Relaxed structures from a DFT study of the Ge vacancy at the 30° Shockley partial in Ge (Fd-3m)

They can include metastable forms and reference structures, such as a clean host or a free molecule. Learned potentials proposed many of the starting structures, and made any amorphous part.

The defect in the dipole's cell (Ge575, charge -2), relaxed in r2SCAN:
575
Lattice="21.4749 -19.7064 0.976 20.3655 19.7064 -0.8394 0 0 16.0607" pbc="T T T"
Ge 12.513 9.429 -0.346
Ge 28.779 10.248 -0.27
Ge 17.228 6.148 -0.166
Ge 26.508 6.955 -0.177
Ge 19.524 9.421 -0.155
Ge 26.479 9.406 -0.193
Ge 14.85 10.253 -0.223
Ge 14.859 12.725 -0.209
Ge 17.286 3.689 -0.095
Ge 24.266 3.681 -0.07
Ge 24.201 6.136 -0.131
Ge 19.551 6.962 -0.136
Ge 21.845 10.236 -0.147
Ge 21.846 12.696 -0.121
Ge 17.2 13.538 -0.139
Ge 24.164 13.513 -0.144
Ge 17.244 16.004 -0.074
Ge 24.198 15.971 -0.081
Ge 21.96 2.859 -0.049
Ge 19.592 16.81 -0.034
Ge 19.764 -0.416 0.088
Ge 15.204 0.406 0.073
Ge 22.067 0.403 0.069
Ge 12.938 -0.429 0.155
Ge 12.973 -2.9 0.287
Ge 26.921 -2.87 0.266
Ge 31.76 -3.599 0.401
Ge 10.75 -6.301 0.463
Ge 31.648 -6.085 0.507
Ge 10.742 -3.894 0.46
Ge 8.413 -7.026 0.588
Ge 6.136 -2.896 0.701
Ge 34.015 -2.419 0.705
Ge 6.193 -0.41 0.874
Ge 3.932 0.424 0.973
Ge 41.231 -0.423 1.114
Ge 38.928 0.407 1.123
Ge 4.225 2.883 1.199
Ge 6.596 3.685 1.278
Ge 6.646 6.153 1.364
Ge 34.607 3.793 1.478
Ge 34.597 6.22 1.548
Ge 8.996 6.941 1.576
Ge 11.346 10.285 1.631
Ge 13.714 6.14 1.741
Ge 29.978 6.997 1.689
Ge 29.953 9.439 1.705
Ge 9.596 -0.651 1.794
Ge 11.436 2.812 1.751
Ge 32.346 2.93 1.772
Ge 13.758 3.674 1.829
Ge 27.685 6.142 1.817
Ge 16.043 6.966 1.823
Ge 16.024 9.431 1.795
Ge 18.354 10.247 1.846
Ge 25.319 10.225 1.822
Ge 25.313 12.676 1.843
Ge 18.469 2.863 1.937
Ge 25.447 2.86 1.936
Ge 20.784 3.681 1.944
Ge 27.745 3.686 1.878
Ge 20.72 6.138 1.882
Ge 23.035 6.954 1.875
Ge 23.005 9.409 1.857
Ge 18.36 12.712 1.868
Ge 20.69 13.523 1.894
Ge 25.594 0.403 2.026
Ge 20.735 15.983 1.962
Ge 23.062 16.804 1.95
Ge 16.297 -0.418 2.133
Ge 23.285 -0.418 2.064
Ge 30.37 -0.395 2.059
Ge 11.748 0.385 2.134
Ge 18.6 0.409 2.091
Ge 18.744 -16.827 2.18
Ge 21.067 -15.99 2.171
Ge 21.133 -13.53 2.247
Ge 21.083 -3.687 2.208
Ge 16.428 -2.875 2.224
Ge 23.398 -2.873 2.211
Ge 16.534 -12.676 2.305
Ge 23.46 -12.71 2.261
Ge 16.533 -10.23 2.335
Ge 23.485 -10.246 2.294
Ge 18.843 -9.413 2.292
Ge 25.814 -9.431 2.338
Ge 18.822 -6.96 2.279
Ge 25.815 -6.964 2.319
Ge 14.177 -6.164 2.348
Ge 21.135 -6.143 2.266
Ge 14.134 -3.71 2.292
Ge 28.133 -3.672 2.31
Ge 30.474 -2.85 2.344
Ge 28.146 -6.143 2.391
Ge 9.581 -3.008 2.433
Ge 30.495 -10.278 2.502
Ge 11.902 -9.461 2.463
Ge 11.885 -7.022 2.483
Ge 32.838 -6.933 2.543
Ge 7.256 -6.219 2.613
Ge 32.595 0.615 2.632
Ge 35.159 -6.063 2.729
Ge 7.275 -3.779 2.653
Ge 35.157 -3.557 2.697
Ge 7.569 0.374 2.798
Ge 37.536 -2.865 2.906
Ge 2.808 -0.429 2.972
Ge 0.519 0.416 3.02
Ge 37.621 -0.384 3.054
Ge 35.264 0.505 3.226
Ge 7.798 2.822 3.267
Ge 35.661 2.935 3.494
Ge 10.178 6.081 3.619
Ge 33.442 7.016 3.579
Ge 10.172 3.584 3.684
Ge 31.144 3.857 3.718
Ge 31.114 6.271 3.708
Ge 12.513 6.945 3.72
Ge 12.515 9.431 3.665
Ge 28.796 10.233 3.74
Ge 17.222 6.142 3.848
Ge 26.52 6.961 3.829
Ge 26.485 9.413 3.818
Ge 14.844 10.274 3.779
Ge 14.844 12.759 3.773
Ge 14.956 2.856 3.881
Ge 28.912 2.874 3.882
Ge 17.28 3.682 3.921
Ge 24.274 3.678 3.937
Ge 24.212 6.135 3.88
Ge 19.546 6.959 3.878
Ge 19.524 9.42 3.855
Ge 21.846 10.237 3.865
Ge 21.854 12.697 3.888
Ge 17.19 13.548 3.869
Ge 24.175 13.513 3.866
Ge 17.233 16.017 3.936
Ge 24.218 15.973 3.927
Ge 29.017 0.401 3.983
Ge 21.968 2.861 3.961
Ge 19.577 16.818 3.979
Ge 19.812 -0.413 4.088
Ge 26.721 -0.417 4.065
Ge 15.081 0.403 4.12
Ge 22.115 0.406 4.065
Ge 22.207 -16.82 4.165
Ge 17.622 -15.984 4.222
Ge 24.549 -15.99 4.191
Ge 17.603 -3.693 4.232
Ge 24.584 -3.692 4.241
Ge 19.908 -2.869 4.203
Ge 12.772 -0.454 4.231
Ge 17.663 -13.525 4.294
Ge 24.616 -13.528 4.271
Ge 19.979 -12.702 4.265
Ge 26.957 -12.716 4.337
Ge 19.995 -10.243 4.297
Ge 22.315 -9.426 4.298
Ge 15.351 -6.97 4.344
Ge 22.302 -6.966 4.283
Ge 24.626 -6.153 4.308
Ge 17.657 -6.147 4.288
Ge 12.974 -2.902 4.308
Ge 26.906 -2.869 4.273
Ge 13.072 -10.262 4.441
Ge 26.989 -10.245 4.361
Ge 15.372 -9.419 4.354
Ge 29.344 -6.945 4.431
Ge 29.329 -9.43 4.481
Ge 10.702 -6.173 4.487
Ge 31.681 -6.086 4.526
Ge 10.685 -3.709 4.49
Ge 31.703 -3.591 4.452
Ge 8.409 -7.025 4.602
Ge 6.179 -2.928 4.705
Ge 34.094 -2.832 4.823
Ge 6.389 -0.461 4.818
Ge 4.084 0.406 4.93
Ge 41.128 -0.41 5.115
Ge 38.798 0.426 5.153
Ge 32.299 0.667 5.162
Ge 4.248 2.875 5.2
Ge 6.611 3.677 5.272
Ge 34.438 -0.412 5.35
Ge 6.657 6.148 5.368
Ge 34.58 3.816 5.526
Ge 34.588 6.242 5.581
Ge 9.003 6.94 5.584
Ge 11.349 10.276 5.647
Ge 32.289 3.034 5.692
Ge 29.95 9.449 5.745
Ge 11.408 2.792 5.78
Ge 13.743 3.654 5.85
Ge 13.705 6.127 5.759
Ge 27.677 6.149 5.836
Ge 16.036 6.961 5.834
Ge 29.968 7.011 5.751
Ge 16.022 9.431 5.796
Ge 25.319 10.221 5.836
Ge 18.475 2.863 5.947
Ge 27.731 3.693 5.881
Ge 20.724 6.138 5.891
Ge 23.038 6.952 5.884
Ge 23.006 9.408 5.868
Ge 18.355 10.244 5.854
Ge 18.364 12.71 5.87
Ge 25.308 12.671 5.862
Ge 20.695 13.524 5.899
Ge 30.24 -0.369 6.002
Ge 25.437 2.862 5.956
Ge 20.787 3.681 5.955
Ge 20.745 15.986 5.964
Ge 23.073 16.808 5.952
Ge 16.334 -0.419 6.098
Ge 23.263 -0.417 6.102
Ge 18.627 0.409 6.072
Ge 25.565 0.406 6.072
Ge 18.727 -16.822 6.217
Ge 21.06 -15.993 6.189
Ge 21.079 -3.687 6.224
Ge 16.432 -2.875 6.23
Ge 23.394 -2.872 6.227
Ge 21.124 -13.531 6.264
Ge 16.534 -12.678 6.322
Ge 23.453 -12.707 6.279
Ge 23.481 -10.244 6.309
Ge 18.842 -9.414 6.311
Ge 18.818 -6.96 6.299
Ge 25.812 -6.961 6.334
Ge 21.132 -6.144 6.284
Ge 14.139 -3.712 6.313
Ge 28.117 -3.665 6.326
Ge 11.579 0.357 6.257
Ge 16.531 -10.229 6.352
Ge 25.813 -9.428 6.356
Ge 11.889 -7.025 6.447
Ge 14.182 -6.166 6.356
Ge 28.144 -6.137 6.408
Ge 30.451 -2.811 6.39
Ge 30.497 -10.28 6.518
Ge 11.902 -9.461 6.453
Ge 32.84 -6.944 6.578
Ge 7.249 -6.226 6.634
Ge 9.55 -3.001 6.582
Ge 7.254 -3.789 6.7
Ge 35.185 -6.146 6.783
Ge 35.212 -3.674 6.865
Ge 2.856 -0.421 6.907
Ge 7.39 0.411 6.917
Ge 37.576 -2.879 6.954
Ge 0.553 0.416 6.969
Ge 37.743 -0.41 7.225
Ge 9.528 -0.647 7.254
Ge 7.763 2.844 7.299
Ge 35.457 0.451 7.42
Ge 35.656 2.919 7.505
Ge 10.169 6.084 7.638
Ge 33.432 7.029 7.612
Ge 10.154 3.59 7.702
Ge 31.136 6.188 7.735
Ge 12.508 6.94 7.736
Ge 12.516 9.424 7.683
Ge 31.154 3.736 7.757
Ge 26.508 6.957 7.849
Ge 26.478 9.408 7.836
Ge 14.857 10.239 7.799
Ge 28.778 10.249 7.759
Ge 14.876 12.709 7.817
Ge 14.973 2.853 7.893
Ge 28.876 2.894 7.902
Ge 17.289 3.687 7.932
Ge 17.23 6.146 7.857
Ge 24.2 6.136 7.897
Ge 19.553 6.961 7.89
Ge 19.526 9.421 7.867
Ge 21.848 10.236 7.878
Ge 21.846 12.697 7.902
Ge 17.217 13.521 7.889
Ge 24.165 13.513 7.881
Ge 24.199 15.971 7.944
Ge 29.06 0.444 8.004
Ge 21.958 2.86 7.978
Ge 24.263 3.681 7.956
Ge 17.271 15.983 7.966
Ge 19.613 16.807 7.996
Ge 19.767 -0.414 8.113
Ge 26.764 -0.412 8.083
Ge 15.207 0.405 8.104
Ge 22.071 0.404 8.09
Ge 22.219 -16.822 8.174
Ge 24.562 -15.995 8.192
Ge 17.594 -3.689 8.248
Ge 19.898 -2.869 8.219
Ge 12.939 -0.43 8.186
Ge 17.611 -15.98 8.255
Ge 17.66 -13.522 8.318
Ge 24.621 -13.532 8.278
Ge 19.979 -12.705 8.284
Ge 26.963 -12.726 8.345
Ge 19.996 -10.245 8.313
Ge 22.316 -9.426 8.315
Ge 22.304 -6.966 8.298
Ge 17.645 -6.145 8.305
Ge 24.626 -6.15 8.324
Ge 24.578 -3.689 8.256
Ge 12.973 -2.9 8.318
Ge 26.901 -2.867 8.295
Ge 26.989 -10.253 8.374
Ge 15.365 -9.424 8.373
Ge 15.339 -6.974 8.363
Ge 29.334 -6.949 8.449
Ge 13.051 -10.235 8.466
Ge 29.327 -9.434 8.496
Ge 10.75 -6.302 8.496
Ge 31.67 -6.091 8.549
Ge 10.742 -3.895 8.492
Ge 31.672 -3.593 8.489
Ge 8.412 -7.025 8.617
Ge 6.137 -2.898 8.727
Ge 34.045 -2.832 8.888
Ge 6.187 -0.411 8.89
Ge 3.925 0.425 8.985
Ge 41.291 -0.427 9.131
Ge 39.013 0.417 9.186
Ge 4.224 2.882 9.227
Ge 6.596 3.684 9.305
Ge 34.275 -0.393 9.42
Ge 6.646 6.152 9.393
Ge 34.574 3.763 9.564
Ge 34.587 6.203 9.592
Ge 8.996 6.938 9.604
Ge 29.961 7.022 9.738
Ge 29.946 9.457 9.745
Ge 11.349 10.269 9.661
Ge 9.59 -0.651 9.821
Ge 11.437 2.809 9.779
Ge 32.269 2.996 9.79
Ge 13.716 6.134 9.77
Ge 16.047 6.956 9.849
Ge 16.031 9.418 9.822
Ge 13.759 3.669 9.858
Ge 27.722 3.7 9.916
Ge 20.721 6.139 9.911
Ge 27.673 6.154 9.853
Ge 23.037 6.954 9.906
Ge 23.005 9.41 9.886
Ge 18.36 10.236 9.873
Ge 25.319 10.225 9.853
Ge 18.371 12.698 9.901
Ge 25.311 12.677 9.873
Ge 20.698 13.517 9.923
Ge 18.471 2.865 9.968
Ge 25.43 2.865 9.971
Ge 20.786 3.681 9.976
Ge 20.748 15.976 9.997
Ge 23.072 16.803 9.979
Ge 23.262 -0.418 10.1
Ge 30.108 -0.396 10.082
Ge 18.607 0.41 10.123
Ge 25.559 0.408 10.07
Ge 18.762 -16.818 10.229
Ge 21.082 -15.989 10.203
Ge 21.075 -3.69 10.237
Ge 23.387 -2.873 10.241
Ge 16.302 -0.417 10.164
Ge 11.745 0.382 10.163
Ge 21.136 -13.529 10.279
Ge 16.527 -12.689 10.347
Ge 23.463 -12.711 10.292
Ge 23.482 -10.249 10.324
Ge 18.838 -9.42 10.324
Ge 18.817 -6.965 10.309
Ge 25.804 -6.969 10.349
Ge 21.129 -6.147 10.297
Ge 14.135 -3.708 10.323
Ge 28.094 -3.681 10.347
Ge 16.429 -2.873 10.256
Ge 16.527 -10.238 10.369
Ge 25.812 -9.434 10.37
Ge 14.177 -6.162 10.381
Ge 28.133 -6.148 10.43
Ge 30.416 -2.828 10.431
Ge 32.26 0.635 10.423
Ge 30.495 -10.282 10.535
Ge 11.9 -9.456 10.506
Ge 11.885 -7.018 10.52
Ge 9.579 -3.007 10.463
Ge 32.844 -6.95 10.595
Ge 7.254 -6.22 10.645
Ge 7.274 -3.779 10.684
Ge 35.195 -6.164 10.792
Ge 7.558 0.373 10.823
Ge 35.232 -3.697 10.881
Ge 37.604 -2.897 10.961
Ge 2.832 -0.43 10.996
Ge 0.552 0.411 11.058
Ge 37.894 -0.436 11.183
Ge 7.795 2.82 11.296
Ge 35.633 0.373 11.356
Ge 35.699 2.864 11.517
Ge 10.175 6.076 11.649
Ge 33.444 6.997 11.629
Ge 10.17 3.58 11.711
Ge 31.105 6.28 11.748
Ge 12.512 6.935 11.748
Ge 12.515 9.418 11.7
Ge 31.122 3.872 11.77
Ge 14.854 10.236 11.814
Ge 28.793 10.238 11.783
Ge 14.868 12.704 11.841
Ge 14.956 2.856 11.912
Ge 28.889 2.883 11.919
Ge 17.222 6.142 11.88
Ge 24.209 6.138 11.916
Ge 19.547 6.958 11.91
Ge 26.516 6.964 11.87
Ge 19.524 9.419 11.889
Ge 26.482 9.416 11.854
Ge 21.847 10.235 11.897
Ge 21.855 12.695 11.923
Ge 17.208 13.516 11.908
Ge 24.175 13.513 11.899
Ge 21.966 2.862 11.998
Ge 17.281 3.681 11.953
Ge 24.271 3.681 11.979
Ge 17.255 15.975 12
Ge 24.219 15.973 11.961
Ge 19.594 16.804 12.016
Ge 19.813 -0.412 12.126
Ge 26.665 -0.418 12.124
Ge 22.116 0.407 12.111
Ge 28.933 0.414 12.065
Ge 22.215 -16.821 12.202
Ge 24.554 -15.991 12.221
Ge 19.907 -2.869 12.236
Ge 15.082 0.404 12.15
Ge 17.632 -15.993 12.269
Ge 17.67 -13.534 12.332
Ge 24.618 -13.529 12.302
Ge 19.983 -12.707 12.298
Ge 19.994 -10.247 12.328
Ge 22.313 -9.429 12.328
Ge 22.297 -6.97 12.313
Ge 24.618 -6.157 12.34
Ge 17.656 -6.148 12.32
Ge 17.603 -3.694 12.264
Ge 24.566 -3.697 12.271
Ge 12.974 -2.9 12.339
Ge 26.88 -2.87 12.314
Ge 12.771 -0.453 12.261
Ge 26.958 -12.718 12.367
Ge 26.988 -10.248 12.392
Ge 15.371 -9.422 12.387
Ge 15.35 -6.972 12.375
Ge 13.075 -10.274 12.478
Ge 29.327 -9.435 12.513
Ge 29.341 -6.951 12.463
Ge 10.699 -6.167 12.52
Ge 10.683 -3.705 12.522
Ge 31.701 -3.598 12.499
Ge 8.407 -7.02 12.639
Ge 31.677 -6.093 12.563
Ge 6.18 -2.928 12.738
Ge 34.093 -2.854 12.892
Ge 6.389 -0.46 12.854
Ge 4.084 0.404 12.971
Ge 32.374 0.596 12.988
Ge 41.222 -0.43 13.182
Ge 4.247 2.873 13.234
Ge 38.941 0.403 13.259
Ge 6.61 3.675 13.303
Ge 34.524 -0.444 13.393
Ge 6.654 6.145 13.399
Ge 34.624 3.726 13.581
Ge 34.604 6.173 13.607
Ge 9 6.935 13.614
Ge 32.32 2.955 13.666
Ge 11.344 10.27 13.674
Ge 11.405 2.793 13.811
Ge 13.703 6.126 13.793
Ge 29.974 7 13.8
Ge 16.022 9.424 13.843
Ge 29.952 9.441 13.783
Ge 13.741 3.654 13.88
Ge 27.736 3.692 13.93
Ge 20.722 6.139 13.926
Ge 27.679 6.148 13.875
Ge 16.036 6.956 13.87
Ge 23.036 6.954 13.919
Ge 23.003 9.409 13.903
Ge 18.355 10.239 13.893
Ge 25.316 10.222 13.871
Ge 18.366 12.702 13.92
Ge 25.307 12.672 13.897
Ge 20.696 13.519 13.937
Ge 30.307 -0.383 13.978
Ge 18.473 2.865 13.982
Ge 25.441 2.861 13.997
Ge 20.786 3.682 13.99
Ge 20.747 15.98 14.007
Ge 23.074 16.807 13.989
Ge 16.332 -0.419 14.13
Ge 18.625 0.41 14.107
Ge 25.571 0.406 14.146
Ge 21.068 -15.99 14.224
Ge 23.267 -0.417 14.155
Ge 18.748 -16.827 14.262
Ge 21.132 -13.531 14.297
Ge 23.457 -12.707 14.31
Ge 23.482 -10.245 14.339
Ge 18.84 -9.42 14.342
Ge 18.818 -6.964 14.33
Ge 21.132 -6.146 14.316
Ge 14.139 -3.712 14.343
Ge 21.079 -3.689 14.257
Ge 28.113 -3.67 14.345
Ge 16.432 -2.875 14.262
Ge 23.393 -2.873 14.264
Ge 11.576 0.358 14.288
Ge 16.533 -12.691 14.356
Ge 16.53 -10.24 14.382
Ge 25.812 -9.431 14.387
Ge 25.811 -6.965 14.361
Ge 14.181 -6.165 14.387
Ge 28.14 -6.142 14.439
Ge 30.442 -2.827 14.433
Ge 30.494 -10.287 14.55
Ge 11.901 -9.461 14.482
Ge 11.888 -7.024 14.476
Ge 32.837 -6.956 14.615
Ge 9.548 -2.997 14.615
Ge 7.247 -6.223 14.669
Ge 7.252 -3.786 14.735
Ge 35.18 -6.155 14.806
Ge 35.174 -3.699 14.956
Ge 37.548 -2.882 14.965
Ge 2.872 -0.423 14.965
Ge 0.576 0.408 15.04
Ge 7.388 0.412 14.954
Ge 37.662 -0.4 15.199
Ge 9.527 -0.645 15.289
Ge 7.761 2.845 15.332
Ge 35.677 2.746 15.546
Ge 33.445 7.014 15.623
Ge 35.311 0.195 15.721
Ge 10.153 3.592 15.734
Ge 10.167 6.086 15.669
Ge 31.212 3.653 15.778
Ge 31.167 6.129 15.758
Ge 12.506 6.945 15.767
Ge 14.97 2.855 15.925
Ge 28.914 2.872 15.931
Ge 29.2 0.429 16.049
Ge 26.856 -0.413 16.127
Ge 22.219 -16.826 16.209
Ge 24.558 -15.999 16.227
Ge 17.577 -15.99 16.279
Ge 17.665 -13.534 16.346
Ge 24.618 -13.538 16.31
Ge 19.979 -12.703 16.313
Ge 20.001 -10.244 16.344
Ge 22.32 -9.422 16.344
Ge 22.31 -6.962 16.329
Ge 17.645 -6.147 16.335
Ge 17.595 -3.691 16.279
Ge 24.592 -3.684 16.288
Ge 19.899 -2.871 16.252
Ge 26.957 -12.733 16.377
Ge 26.983 -10.264 16.404
Ge 15.366 -9.427 16.4
Ge 15.339 -6.976 16.391
Ge 24.634 -6.146 16.355
Ge 13.055 -10.247 16.483
Ge 29.315 -9.445 16.526
Ge 29.333 -6.966 16.472
